Relaxed structures from a DFT study of these cases:
- AlCl3 adsorbed on a full inhibitor layer of butanethiol (bound by BuSH → C4H9S* + ½ H2; 5.7 per nm²) on bare Ru(0001)
- the reaction [C4H9S]* + AlCl3 → Cl* + [C4H9S]AlCl2 at a full inhibitor layer of butanethiol (bound by BuSH → C4H9S* + ½ H2; 5.7 per nm²) on bare Ru(0001)
- AlCl3 adsorbed on a full inhibitor layer of butanethiol (bound by BuSH → C4H9S* + ½ H2; 5.7 per nm²), less one molecule per cell, on bare Ru(0001)
- the reaction [C4H9S]* + AlCl3 → Cl* + [C4H9S]AlCl2* at a full inhibitor layer of butanethiol (bound by BuSH → C4H9S* + ½ H2; 5.7 per nm²), less one molecule per cell, on bare Ru(0001)

They can include metastable forms and reference structures, such as a clean host or a free molecule. Learned potentials proposed many of the starting structures, and made any amorphous part.

A slab (AlC36Cl3H81Ru100S9), relaxed in r2SCAN+rVV10 with the first 50 atoms held:
230
Lattice="13.485 0 0 -6.7425 11.6784 0 0 0 30" pbc="T T F"
Ru 0 1.557 6
Ru 2.697 1.557 6
Ru 5.394 1.557 6
Ru 8.091 1.557 6
Ru 10.788 1.557 6
Ru -1.349 3.893 6
Ru 1.348 3.893 6
Ru 4.045 3.893 6
Ru 6.742 3.893 6
Ru 9.439 3.893 6
Ru -2.697 6.229 6
Ru 0 6.229 6
Ru 2.697 6.229 6
Ru 5.394 6.229 6
Ru 8.091 6.229 6
Ru -4.046 8.564 6
Ru -1.349 8.564 6
Ru 1.348 8.564 6
Ru 4.045 8.564 6
Ru 6.742 8.564 6
Ru -5.394 10.9 6
Ru -2.697 10.9 6
Ru 0 10.9 6
Ru 2.697 10.9 6
Ru 5.394 10.9 6
Ru 1.348 0.779 8.126
Ru 4.045 0.779 8.126
Ru 6.742 0.779 8.126
Ru 9.439 0.779 8.126
Ru 12.136 0.779 8.126
Ru 0 3.114 8.126
Ru 2.697 3.114 8.126
Ru 5.394 3.114 8.126
Ru 8.091 3.114 8.126
Ru 10.788 3.114 8.126
Ru -1.349 5.45 8.126
Ru 1.348 5.45 8.126
Ru 4.045 5.45 8.126
Ru 6.742 5.45 8.126
Ru 9.439 5.45 8.126
Ru -2.697 7.786 8.126
Ru 0 7.786 8.126
Ru 2.697 7.786 8.126
Ru 5.394 7.786 8.126
Ru 8.091 7.786 8.126
Ru -4.046 10.121 8.126
Ru -1.349 10.121 8.126
Ru 1.348 10.121 8.126
Ru 4.045 10.121 8.126
Ru 6.742 10.121 8.126
Ru 5.388 1.557 10.237
Ru 8.088 1.553 10.239
Ru 10.784 1.559 10.239
Ru -1.358 3.894 10.248
Ru 1.356 3.883 10.25
Ru 6.735 3.899 10.245
Ru -2.701 6.233 10.232
Ru -0.008 6.222 10.232
Ru 8.09 6.23 10.243
Ru -4.051 8.569 10.239
Ru -1.346 8.558 10.241
Ru 1.353 8.556 10.248
Ru 4.051 8.564 10.233
Ru -2.707 10.902 10.24
Ru 0.002 10.905 10.244
Ru 2.7 10.9 10.23
Ru 0.009 1.554 10.258
Ru 2.69 1.569 10.25
Ru 4.041 3.893 10.256
Ru 9.445 3.896 10.252
Ru 2.697 6.229 10.258
Ru 5.4 6.239 10.251
Ru 6.737 8.571 10.268
Ru -5.392 10.903 10.264
Ru 5.398 10.9 10.257
Ru 1.351 0.784 12.344
Ru 4.052 0.774 12.293
Ru 6.772 0.774 12.312
Ru 9.433 0.768 12.292
Ru 12.127 0.78 12.315
Ru -0.006 3.136 12.318
Ru 5.398 3.097 12.313
Ru 10.775 3.111 12.319
Ru 8.073 3.151 12.298
Ru -1.338 5.438 12.305
Ru 4.046 5.424 12.316
Ru 9.412 5.434 12.324
Ru 1.333 5.476 12.296
Ru 6.752 5.464 12.283
Ru -2.68 7.746 12.306
Ru 0.006 7.797 12.317
Ru 2.697 7.769 12.32
Ru 5.43 7.769 12.347
Ru 8.085 7.774 12.32
Ru -4.019 10.12 12.327
Ru -1.341 10.117 12.3
Ru 1.339 10.131 12.311
Ru 4.043 10.117 12.309
Ru 6.747 10.174 12.349
Ru 2.687 3.146 12.354
S 5.369 1.497 14.042
S -4.021 8.484 14.018
S 4.027 8.57 14.006
S 0.018 9.319 14.045
S 10.651 1.566 14.07
S -0.164 4.607 14.121
S 3.601 4.291 14.295
S 8.518 4.401 14.265
S -5.875 11.314 14.319
H 6.245 4.676 15.124
H 7.128 6.215 15.126
H 2.061 5.967 15.233
H -0.137 1.605 15.308
H -2.196 4.229 15.321
H 8.652 1.459 15.374
C 7.204 5.149 15.358
H 3.546 1.74 15.521
C -0.062 0.566 15.634
C 9.695 1.271 15.642
C 2.851 5.325 15.63
H 12.413 0.153 15.692
C 4.528 1.283 15.667
C -1.184 4.465 15.652
H 4.387 0.203 15.771
H 9.822 0.199 15.817
C -4.443 8.213 15.788
H 7.966 8.391 15.838
C 3.91 8.874 15.818
H 3.696 5.956 15.933
H -1.606 6.542 15.916
C 0.229 9.076 15.853
H 5.892 9.673 15.868
H 3.349 9.808 15.916
H 9.236 7.15 15.963
H 1.137 8.48 15.962
H -0.779 3.614 16.206
H 3.311 8.061 16.235
H -0.621 8.469 16.172
H -0.589 10.992 16.267
H 1.157 10.966 16.254
H 5.779 7.995 16.352
C 5.286 8.967 16.443
C -1.12 5.733 16.475
H -3.868 10.149 16.496
H 9.908 3.143 16.65
H 1.414 4.022 16.558
H -0.072 6.029 16.604
C 0.276 10.405 16.581
H 5.286 2.989 16.709
H -2.627 8.921 16.707
H 1.687 0.85 16.849
H 6.327 1.577 16.815
C 5.279 1.899 16.827
C 10.144 2.092 16.829
C 2.386 4.469 16.796
C 7.618 4.903 16.801
C -3.706 9.101 16.768
H 11.228 2.026 16.942
H 3.08 3.633 16.934
H 8.658 5.225 16.939
C 0.682 0.424 16.953
H 7.607 3.826 17.003
H -5.912 11.038 17.172
H 6.769 6.698 17.605
H 5.701 5.306 17.698
H -2.855 5.487 17.732
C -1.768 5.558 17.848
C 6.745 5.624 17.821
H -0.129 2.161 17.932
H 1.723 6.173 17.943
C 5.208 9.404 17.905
H 8.383 1.668 17.993
H 4.614 10.321 17.968
C -0.038 1.085 18.126
C 9.472 1.627 18.118
H 3.557 1.715 18.102
C 2.311 5.26 18.1
C 0.269 10.264 18.101
H 12.423 0.7 18.188
C 4.633 1.509 18.153
C -4.207 8.842 18.189
H 8.189 8.969 18.205
H 4.724 0.425 18.282
H 9.715 0.572 18.298
H -1.453 4.601 18.279
H 3.99 7.605 18.268
H 1.503 8.483 18.282
H 6.202 9.67 18.274
H 2.393 10.009 18.349
H 3.325 5.588 18.361
H -1.67 7.657 18.373
H -0.651 9.76 18.409
H -4.028 7.793 18.452
H 0.235 11.265 18.546
C 1.468 9.511 18.653
C -1.414 6.687 18.805
C 4.598 8.333 18.808
H 0.713 4.135 19.041
H -0.343 6.695 19.019
H -3.766 10.804 18.978
H 9.645 3.513 19.169
C -3.58 9.758 19.227
C 5.233 2.23 19.348
C 9.888 2.459 19.323
H 5.083 3.31 19.267
C 1.733 4.461 19.258
C 7.214 5.384 19.25
H 5.357 7.729 19.32
H -2.499 9.617 19.281
H 1.69 1.219 19.434
H 6.311 2.052 19.415
H 2.331 3.567 19.448
H 8.212 5.802 19.405
C 0.659 0.857 19.459
H 10.966 2.388 19.491
H 7.263 4.317 19.473
H 3.835 8.756 19.488
H 1.45 9.472 19.744
H -6.053 11.472 19.71
H -1.944 6.597 19.756
H 6.551 5.843 19.988
H 9.388 2.126 20.235
H 1.709 5.048 20.179
H -3.987 9.574 20.221
H 0.143 1.371 20.272
H 4.783 1.9 20.286
Cl 4.252 10.997 21.025
Al 4.911 9.017 21.193
Cl 6.98 8.737 21.303
Cl 3.672 7.594 22.084

A slab (AlC36Cl3H81Ru100S9), relaxed in r2SCAN+rVV10 with the first 50 atoms held:
230
Lattice="13.485 0 0 -6.7425 11.6784 0 0 0 30" pbc="T T F"
Ru 0 1.557 6
Ru 2.697 1.557 6
Ru 5.394 1.557 6
Ru 8.091 1.557 6
Ru 10.788 1.557 6
Ru -1.349 3.893 6
Ru 1.348 3.893 6
Ru 4.045 3.893 6
Ru 6.742 3.893 6
Ru 9.439 3.893 6
Ru -2.697 6.229 6
Ru 0 6.229 6
Ru 2.697 6.229 6
Ru 5.394 6.229 6
Ru 8.091 6.229 6
Ru -4.046 8.564 6
Ru -1.349 8.564 6
Ru 1.348 8.564 6
Ru 4.045 8.564 6
Ru 6.742 8.564 6
Ru -5.394 10.9 6
Ru -2.697 10.9 6
Ru 0 10.9 6
Ru 2.697 10.9 6
Ru 5.394 10.9 6
Ru 1.348 0.779 8.126
Ru 4.045 0.779 8.126
Ru 6.742 0.779 8.126
Ru 9.439 0.779 8.126
Ru 12.136 0.779 8.126
Ru 0 3.114 8.126
Ru 2.697 3.114 8.126
Ru 5.394 3.114 8.126
Ru 8.091 3.114 8.126
Ru 10.788 3.114 8.126
Ru -1.349 5.45 8.126
Ru 1.348 5.45 8.126
Ru 4.045 5.45 8.126
Ru 6.742 5.45 8.126
Ru 9.439 5.45 8.126
Ru -2.697 7.786 8.126
Ru 0 7.786 8.126
Ru 2.697 7.786 8.126
Ru 5.394 7.786 8.126
Ru 8.091 7.786 8.126
Ru -4.046 10.121 8.126
Ru -1.349 10.121 8.126
Ru 1.348 10.121 8.126
Ru 4.045 10.121 8.126
Ru 6.742 10.121 8.126
Ru 5.39 1.56 10.237
Ru 8.093 1.551 10.237
Ru 10.78 1.56 10.236
Ru 6.731 3.897 10.248
Ru -2.701 6.233 10.237
Ru -0.004 6.224 10.232
Ru 2.698 6.229 10.249
Ru 8.092 6.229 10.243
Ru -4.051 8.569 10.235
Ru -1.347 8.554 10.244
Ru 1.351 8.554 10.248
Ru 4.054 8.566 10.234
Ru -2.709 10.903 10.239
Ru 0.008 10.905 10.241
Ru 2.702 10.902 10.235
Ru 0.012 1.557 10.26
Ru 2.687 1.573 10.253
Ru -1.358 3.892 10.251
Ru 1.357 3.886 10.256
Ru 4.038 3.891 10.259
Ru 9.447 3.897 10.25
Ru 5.398 6.24 10.252
Ru 6.737 8.571 10.271
Ru -5.393 10.907 10.262
Ru 5.397 10.899 10.256
Ru 1.353 0.784 12.344
Ru 4.049 0.769 12.291
Ru 6.782 0.767 12.302
Ru 9.432 0.769 12.301
Ru 12.129 0.78 12.311
Ru -0.011 3.135 12.321
Ru 5.398 3.095 12.324
Ru 10.78 3.119 12.318
Ru 8.075 3.152 12.297
Ru -1.328 5.435 12.29
Ru 4.046 5.419 12.315
Ru 9.411 5.435 12.324
Ru 1.304 5.489 12.313
Ru 6.753 5.467 12.282
Ru -2.678 7.746 12.311
Ru 0 7.813 12.319
Ru 2.697 7.765 12.32
Ru 5.427 7.766 12.347
Ru 8.083 7.771 12.32
Ru -4.023 10.121 12.324
Ru -1.35 10.114 12.289
Ru 1.347 10.124 12.312
Ru 4.046 10.114 12.313
Ru 6.746 10.178 12.35
Ru 2.683 3.144 12.363
S 5.407 1.438 14.018
S -4.032 8.496 14.009
S 4.024 8.561 14.011
S 10.679 1.571 14.053
S 0.017 9.341 14.067
S -0.005 4.636 14.17
S 3.684 4.231 14.281
S 8.504 4.408 14.263
S -5.858 11.33 14.32
H -1.597 6.249 15.053
H 7.069 6.201 15.113
H 6.25 4.628 15.168
H -0.023 1.675 15.308
H -2.163 4.591 15.261
H 2.188 5.861 15.332
C 7.194 5.144 15.369
C -1.302 5.25 15.386
H 8.77 1.484 15.478
C 0.018 0.635 15.639
H 12.48 0.262 15.728
C 4.75 1.107 15.699
C 9.832 1.332 15.686
H 3.74 1.526 15.676
C 3.045 5.274 15.668
H 1.131 8.05 15.713
H 4.673 0.017 15.759
C -4.452 8.283 15.784
H 7.971 8.535 15.846
C 0.248 8.692 15.772
C 3.849 8.853 15.821
H 9.994 0.275 15.924
H 3.886 5.949 15.863
H 3.182 9.716 15.9
H 5.758 9.815 15.859
H 9.159 7.213 15.97
H -0.62 8.058 15.968
H 3.34 7.976 16.228
H 10.051 3.274 16.544
H 5.77 8.181 16.483
C 5.191 9.111 16.475
H -3.773 10.184 16.499
H 1.198 10.471 16.519
H -2.562 8.914 16.594
H 5.632 2.79 16.683
H 1.817 3.865 16.724
C -3.629 9.125 16.734
H 1.814 0.842 16.797
H 6.615 1.332 16.752
C 5.584 1.702 16.812
C 10.34 2.246 16.781
H 11.434 2.224 16.815
C 7.641 4.955 16.811
C -0.771 5.26 16.804
H 0.175 5.809 16.839
C 0.398 9.782 16.814
C 0.792 0.469 16.937
C 2.742 4.428 16.892
H 8.637 5.395 16.947
H -0.519 10.382 16.858
H 3.537 3.684 17.024
H 7.753 3.885 17.02
H -0.552 4.236 17.128
H -5.849 11.079 17.164
H -1.949 6.937 17.437
H 6.52 6.624 17.564
H 5.703 5.082 17.73
H -2.727 5.392 17.688
C 6.681 5.571 17.821
C -1.764 5.908 17.764
H 4.408 10.568 17.84
H 0.103 2.253 17.92
C 5.031 9.668 17.888
H 1.917 6.075 18.017
C 0.153 1.178 18.127
H 8.676 1.812 18.072
C 9.771 1.841 18.137
H 1.55 8.507 18.097
H 12.601 0.841 18.243
C 4.982 1.356 18.17
H 3.914 1.604 18.158
C 2.639 5.263 18.166
C -4.036 8.837 18.177
C 0.693 9.184 18.187
H 5.034 0.272 18.312
H 3.607 5.744 18.348
H -5.105 9.048 18.299
H 6.001 9.992 18.275
H 10.086 0.817 18.369
H -3.92 7.764 18.374
H 3.642 8.036 18.391
H -0.149 8.554 18.491
C 4.399 8.671 18.855
H 1.828 10.856 18.976
H 9.883 3.792 19.075
H -2.166 9.459 19.078
H -3.415 10.709 19.068
H 5.538 3.15 19.242
H 1.273 3.96 19.229
C -1.286 5.904 19.209
C -3.239 9.639 19.194
H 1.946 1.272 19.344
C 5.655 2.068 19.332
C 10.199 2.764 19.267
C 7.196 5.47 19.251
H -0.324 6.414 19.307
H 5.131 7.97 19.276
C 0.972 10.234 19.252
C 0.911 0.932 19.424
H 6.727 1.854 19.363
H 11.287 2.763 19.374
C 2.243 4.439 19.382
H 8.108 6.06 19.376
H 0.117 10.901 19.382
H 7.432 4.437 19.512
H 2.974 3.649 19.571
H -1.153 4.885 19.576
H 3.787 9.187 19.622
H -5.812 11.545 19.671
H -1.998 6.405 19.869
H 6.467 5.837 19.978
H 9.772 2.454 20.223
H -3.513 9.376 20.217
H 1.185 9.779 20.222
H 0.451 1.455 20.265
H 5.229 1.766 20.291
H 2.175 5.053 20.283
Cl 7.081 8.886 21.063
Cl 4.51 11.347 21.123
Al 5.046 9.328 21.221
Cl 3.82 7.985 22.241

A slab (C36H81Ru100S9), relaxed in r2SCAN+rVV10 with the first 50 atoms held:
226
Lattice="13.485 0 0 -6.7425 11.6784 0 0 0 27.5" pbc="T T F"
Ru 0 1.557 6
Ru 2.697 1.557 6
Ru 5.394 1.557 6
Ru 8.091 1.557 6
Ru 10.788 1.557 6
Ru -1.349 3.893 6
Ru 1.348 3.893 6
Ru 4.045 3.893 6
Ru 6.742 3.893 6
Ru 9.439 3.893 6
Ru -2.697 6.229 6
Ru 0 6.229 6
Ru 2.697 6.229 6
Ru 5.394 6.229 6
Ru 8.091 6.229 6
Ru -4.046 8.564 6
Ru -1.349 8.564 6
Ru 1.348 8.564 6
Ru 4.045 8.564 6
Ru 6.742 8.564 6
Ru -5.394 10.9 6
Ru -2.697 10.9 6
Ru 0 10.9 6
Ru 2.697 10.9 6
Ru 5.394 10.9 6
Ru 1.348 0.779 8.126
Ru 4.045 0.779 8.126
Ru 6.742 0.779 8.126
Ru 9.439 0.779 8.126
Ru 12.136 0.779 8.126
Ru 0 3.114 8.126
Ru 2.697 3.114 8.126
Ru 5.394 3.114 8.126
Ru 8.091 3.114 8.126
Ru 10.788 3.114 8.126
Ru -1.349 5.45 8.126
Ru 1.348 5.45 8.126
Ru 4.045 5.45 8.126
Ru 6.742 5.45 8.126
Ru 9.439 5.45 8.126
Ru -2.697 7.786 8.126
Ru 0 7.786 8.126
Ru 2.697 7.786 8.126
Ru 5.394 7.786 8.126
Ru 8.091 7.786 8.126
Ru -4.046 10.121 8.126
Ru -1.349 10.121 8.126
Ru 1.348 10.121 8.126
Ru 4.045 10.121 8.126
Ru 6.742 10.121 8.126
Ru 5.39 1.558 10.237
Ru 8.092 1.552 10.236
Ru 10.783 1.558 10.237
Ru -1.357 3.893 10.249
Ru 6.732 3.898 10.247
Ru -2.7 6.232 10.236
Ru -0.005 6.223 10.231
Ru 8.091 6.229 10.243
Ru -4.051 8.569 10.235
Ru -1.348 8.556 10.243
Ru 1.353 8.554 10.248
Ru 4.052 8.565 10.236
Ru -2.709 10.904 10.24
Ru 0.006 10.904 10.241
Ru 2.702 10.901 10.235
Ru 0.011 1.556 10.26
Ru 2.688 1.572 10.252
Ru 1.356 3.887 10.257
Ru 4.038 3.892 10.258
Ru 9.445 3.896 10.25
Ru 2.697 6.23 10.253
Ru 5.398 6.241 10.253
Ru 6.736 8.571 10.271
Ru -5.393 10.906 10.263
Ru 5.396 10.9 10.258
Ru 1.355 0.784 12.342
Ru 4.05 0.772 12.291
Ru 6.781 0.767 12.303
Ru 9.432 0.77 12.299
Ru 12.13 0.779 12.313
Ru -0.016 3.135 12.319
Ru 5.398 3.096 12.32
Ru 10.781 3.119 12.316
Ru 8.074 3.152 12.295
Ru -1.329 5.435 12.288
Ru 4.046 5.421 12.314
Ru 9.411 5.435 12.324
Ru 1.302 5.489 12.313
Ru 6.752 5.466 12.282
Ru -2.679 7.746 12.309
Ru -0.001 7.813 12.317
Ru 2.697 7.767 12.323
Ru 8.083 7.772 12.32
Ru -4.023 10.12 12.324
Ru -1.352 10.114 12.292
Ru 1.348 10.123 12.311
Ru 4.043 10.11 12.317
Ru 2.684 3.145 12.361
Ru 5.422 7.771 12.352
Ru 6.745 10.176 12.35
S 5.408 1.446 14.021
S -4.029 8.491 14.012
S 4.016 8.565 14.029
S 10.678 1.567 14.054
S 0.014 9.342 14.066
S -0.002 4.62 14.172
S 3.68 4.244 14.284
S 8.518 4.396 14.261
S -5.856 11.327 14.316
H -1.607 6.222 15.051
H 7.082 6.183 15.118
H -2.173 4.56 15.235
H 6.26 4.611 15.16
H -0.033 1.67 15.301
H 2.166 5.874 15.308
C 7.205 5.124 15.365
C -1.313 5.219 15.374
H 8.757 1.463 15.461
C 0.016 0.63 15.633
C 3.035 5.306 15.649
H 4.634 0.031 15.749
H 12.482 0.247 15.725
C 4.73 1.12 15.695
C 9.818 1.312 15.677
H 3.727 1.556 15.663
H 1.117 8.046 15.716
H 3.864 6 15.828
C -4.453 8.261 15.786
H 7.967 8.5 15.846
C 0.226 8.678 15.766
C 3.866 8.885 15.844
H 5.814 9.759 15.84
H 9.981 0.255 15.909
H -0.639 8.035 15.943
H 3.243 9.781 15.915
H 9.17 7.19 15.965
H 3.323 8.041 16.274
H 5.76 8.124 16.46
C 5.23 9.083 16.472
H -3.793 10.164 16.514
H 10.024 3.248 16.553
H -2.575 8.9 16.623
H 1.177 10.432 16.565
H 5.634 2.783 16.693
H 1.842 3.885 16.728
C -3.645 9.105 16.748
H 1.812 0.852 16.793
H 6.583 1.303 16.774
C 5.56 1.696 16.819
C 10.314 2.219 16.782
H 11.408 2.199 16.824
C 7.653 4.925 16.806
C -0.791 5.214 16.796
H 0.155 5.764 16.84
C 0.349 9.76 16.819
H -0.557 10.378 16.823
C 0.792 0.472 16.931
C 2.752 4.476 16.887
H 8.658 5.344 16.935
H 3.566 3.755 17.031
H 7.744 3.851 17.014
H -0.572 4.186 17.109
H -5.845 11.083 17.16
H -1.978 6.88 17.439
H 6.579 6.621 17.557
H 5.722 5.104 17.739
H -2.746 5.328 17.686
C 6.714 5.567 17.819
C -1.786 5.85 17.76
H 0.118 2.257 17.925
C 5.157 9.631 17.897
H 4.628 10.592 17.877
H 1.869 6.107 17.993
C 0.142 1.178 18.116
H 3.872 1.648 18.145
H 8.642 1.777 18.06
C 9.736 1.798 18.13
C 2.626 5.329 18.146
H 12.582 0.859 18.2
C 4.931 1.363 18.168
H 1.409 8.452 18.15
C -4.07 8.81 18.186
C 0.568 9.153 18.201
H 6.173 9.858 18.236
H 4.946 0.277 18.305
H 10.043 0.766 18.343
H 3.57 5.86 18.309
H -5.146 8.998 18.284
H -3.933 7.741 18.384
H -0.305 8.547 18.467
H 3.438 8.539 18.668
H 4.979 7.725 18.917
C 4.491 8.702 18.904
H 1.71 10.796 19.028
H 9.848 3.734 19.098
H -2.233 9.463 19.133
H -3.494 10.697 19.078
H 1.319 3.994 19.244
C 7.236 5.463 19.246
C -1.304 5.843 19.204
C -3.31 9.63 19.218
C 5.613 2.049 19.342
C 10.167 2.705 19.273
H 5.533 3.134 19.254
H -0.346 6.36 19.301
C 0.829 10.197 19.276
C 0.859 0.9 19.43
H 1.906 1.207 19.38
H 6.677 1.799 19.383
H 11.256 2.708 19.374
C 2.275 4.506 19.377
H 8.181 6.004 19.351
H -0.017 10.882 19.372
H 7.42 4.424 19.526
H 3.035 3.742 19.563
H -1.162 4.822 19.565
H -5.904 11.51 19.665
H -2.02 6.333 19.868
H 4.541 9.116 19.914
H 6.531 5.883 19.967
H 9.743 2.381 20.226
H -3.608 9.37 20.236
H 0.397 1.434 20.263
H 5.165 1.756 20.294
H 2.199 5.129 20.272
H 1 9.737 20.251

A slab (AlC36Cl3H81Ru100S9), relaxed in r2SCAN+rVV10 with the first 50 atoms held:
230
Lattice="13.485 0 0 -6.7425 11.6784 0 0 0 30" pbc="T T F"
Ru 0 1.557 6
Ru 2.697 1.557 6
Ru 5.394 1.557 6
Ru 8.091 1.557 6
Ru 10.788 1.557 6
Ru -1.349 3.893 6
Ru 1.348 3.893 6
Ru 4.045 3.893 6
Ru 6.742 3.893 6
Ru 9.439 3.893 6
Ru -2.697 6.229 6
Ru 0 6.229 6
Ru 2.697 6.229 6
Ru 5.394 6.229 6
Ru 8.091 6.229 6
Ru -4.046 8.564 6
Ru -1.349 8.564 6
Ru 1.348 8.564 6
Ru 4.045 8.564 6
Ru 6.742 8.564 6
Ru -5.394 10.9 6
Ru -2.697 10.9 6
Ru 0 10.9 6
Ru 2.697 10.9 6
Ru 5.394 10.9 6
Ru 1.348 0.779 8.126
Ru 4.045 0.779 8.126
Ru 6.742 0.779 8.126
Ru 9.439 0.779 8.126
Ru 12.136 0.779 8.126
Ru 0 3.114 8.126
Ru 2.697 3.114 8.126
Ru 5.394 3.114 8.126
Ru 8.091 3.114 8.126
Ru 10.788 3.114 8.126
Ru -1.349 5.45 8.126
Ru 1.348 5.45 8.126
Ru 4.045 5.45 8.126
Ru 6.742 5.45 8.126
Ru 9.439 5.45 8.126
Ru -2.697 7.786 8.126
Ru 0 7.786 8.126
Ru 2.697 7.786 8.126
Ru 5.394 7.786 8.126
Ru 8.091 7.786 8.126
Ru -4.046 10.121 8.126
Ru -1.349 10.121 8.126
Ru 1.348 10.121 8.126
Ru 4.045 10.121 8.126
Ru 6.742 10.121 8.126
Ru -0.01 1.546 10.239
Ru 5.408 1.546 10.245
Ru 2.698 1.56 10.209
Ru 8.078 1.555 10.23
Ru 10.786 1.551 10.227
Ru 4.031 3.904 10.242
Ru 6.753 3.907 10.229
Ru 9.44 3.895 10.244
Ru -2.711 6.23 10.234
Ru 2.696 6.227 10.218
Ru 5.403 6.22 10.244
Ru -4.044 8.571 10.245
Ru -1.35 8.569 10.229
Ru 1.355 8.552 10.239
Ru 4.047 8.564 10.237
Ru -5.386 10.898 10.242
Ru 2.701 10.896 10.243
Ru -1.382 3.881 10.257
Ru 1.342 3.911 10.256
Ru 0.01 6.207 10.263
Ru 8.109 6.22 10.279
Ru 6.744 8.563 10.264
Ru -2.682 10.902 10.251
Ru -0.009 10.906 10.267
Ru 5.389 10.916 10.275
Ru 1.338 0.789 12.267
Ru 4.022 0.799 12.32
Ru 6.792 0.797 12.337
Ru 9.433 0.768 12.264
Ru 0.004 3.104 12.296
Ru 2.721 3.07 12.282
Ru 8.062 3.138 12.286
Ru 10.783 3.11 12.322
Ru 5.397 3.152 12.288
Ru -1.375 5.448 12.317
Ru 4.092 5.443 12.319
Ru 6.703 5.449 12.281
Ru -2.712 7.772 12.28
Ru -0.023 7.808 12.296
Ru 2.694 7.762 12.287
Ru 5.421 7.793 12.316
Ru 8.08 7.794 12.328
Ru -4.024 10.131 12.313
Ru 1.381 10.104 12.305
Ru 4.052 10.073 12.333
Ru 6.769 10.104 12.297
Ru -1.317 10.104 12.407
Ru 12.16 0.756 12.533
Ru 1.274 5.411 12.562
Ru 9.408 5.428 12.582
S 2.793 6.288 14.04
S 0.224 0.171 14.138
S 10.587 1.404 14.102
S 4.081 2.413 14.07
S -0.247 4.539 14.09
S -3.925 7.161 14.09
S 0.011 9.231 14.108
S 8.619 4.042 14.343
S 4.772 8.876 14.267
Al -1.892 11.522 14.554
Cl -3.879 10.255 14.733
Cl 6.925 0.862 14.79
H 6.366 4.544 15.136
H 6.987 9.197 15.275
H 2.754 3.789 15.444
H 7.467 5.908 15.381
H 2.793 11.358 15.384
H 0.625 2.089 15.502
C 7.367 4.822 15.478
H 2.889 7.979 15.647
C 5.959 9.263 15.63
C 10.254 0.451 15.67
C 0.209 1.109 15.737
C 3.333 2.898 15.686
H -2.262 6.689 15.697
C 2.444 6.983 15.714
H 1.365 7.095 15.733
C -3.348 6.733 15.79
H 2.659 2.076 15.92
C -0.01 4.758 15.908
H -0.441 7.715 15.904
C -0.494 8.803 15.852
H -1.544 9.085 15.932
H 5.76 10.292 15.922
H 12.64 1.242 15.979
H 9.771 5.721 15.965
H 4.445 11.645 15.955
H 0.966 4.328 16.133
H 0.043 5.834 16.071
H 8.748 1.744 16.437
H -2.068 4.515 16.501
H 6.037 7.31 16.48
H 2.015 0.382 16.681
H 5.173 2.433 16.697
H -1.101 3.069 16.66
H 4.737 4.134 16.743
H -3.434 8.693 16.703
C 9.718 1.361 16.755
C 4.334 3.122 16.804
C -1.079 4.151 16.789
H 4.061 6.14 16.827
C 5.669 8.299 16.767
H 0.325 10.546 16.796
Cl -2.086 11.6 16.791
C 0.939 0.399 16.862
H 10.367 2.234 16.876
C 7.654 4.348 16.906
H 2.582 5.213 16.944
C 2.976 6.229 16.91
C -3.803 7.681 16.879
H 8.59 7.753 16.862
H 4.587 8.205 16.874
H 1.383 9.145 16.85
C 0.34 9.462 16.93
H -6.098 11.026 16.894
H 7.243 3.344 17.044
H 8.738 4.242 17.04
H 7.504 6.294 17.786
H 6.034 5.364 17.907
H 2.406 11.319 17.921
C 7.124 5.289 17.983
H 7.258 9.075 18.021
C 9.577 0.634 18.09
H 3.219 1.87 18.097
C 3.655 2.868 18.146
H 2.844 8.013 18.106
C 6.226 8.727 18.125
H 5.328 10.697 18.141
C 0.649 1.037 18.217
H 0.937 2.093 18.195
C 2.605 6.949 18.206
C -3.312 7.189 18.236
H -2.22 7.161 18.212
H 2.817 3.563 18.281
C -0.794 4.486 18.252
H 1.519 6.899 18.337
C -0.227 9.107 18.303
H -1.282 9.396 18.322
H -0.432 1.023 18.402
H -0.805 5.574 18.381
H 9.847 6.156 18.389
H -0.202 8.02 18.436
H 10.568 0.467 18.523
H 0.223 4.163 18.506
H 7.692 1.504 18.692
H 6.263 7.855 18.786
C 5.373 9.807 18.771
H 10.673 4.143 18.947
H 4.346 9.458 18.912
C 8.712 1.408 19.073
H 11.736 2.753 19.137
H 2.457 0.33 19.192
H 5.417 2.238 19.215
H 9.103 2.415 19.226
C -1.793 3.842 19.2
H -3.522 9.107 19.222
C 4.587 2.938 19.341
H 4.384 6.43 19.329
C 1.376 0.325 19.352
C 7.514 4.882 19.398
C 3.297 6.392 19.44
C -3.772 8.057 19.398
H 0.397 10.869 19.378
H -5.674 10.958 19.414
H 5.002 3.937 19.471
H 8.597 4.917 19.534
H 8.632 7.993 19.534
H 1.565 9.549 19.455
C 0.498 9.786 19.454
H 7.19 3.867 19.629
H 3.02 5.352 19.619
H 5.757 10.111 19.746
H 8.664 0.915 20.047
H 7.069 5.553 20.138
H -1.608 4.127 20.238
H 1.173 0.794 20.317
H 4.065 2.672 20.264
H 3.032 6.966 20.331
H -3.3 7.75 20.333
H 0.086 9.477 20.417
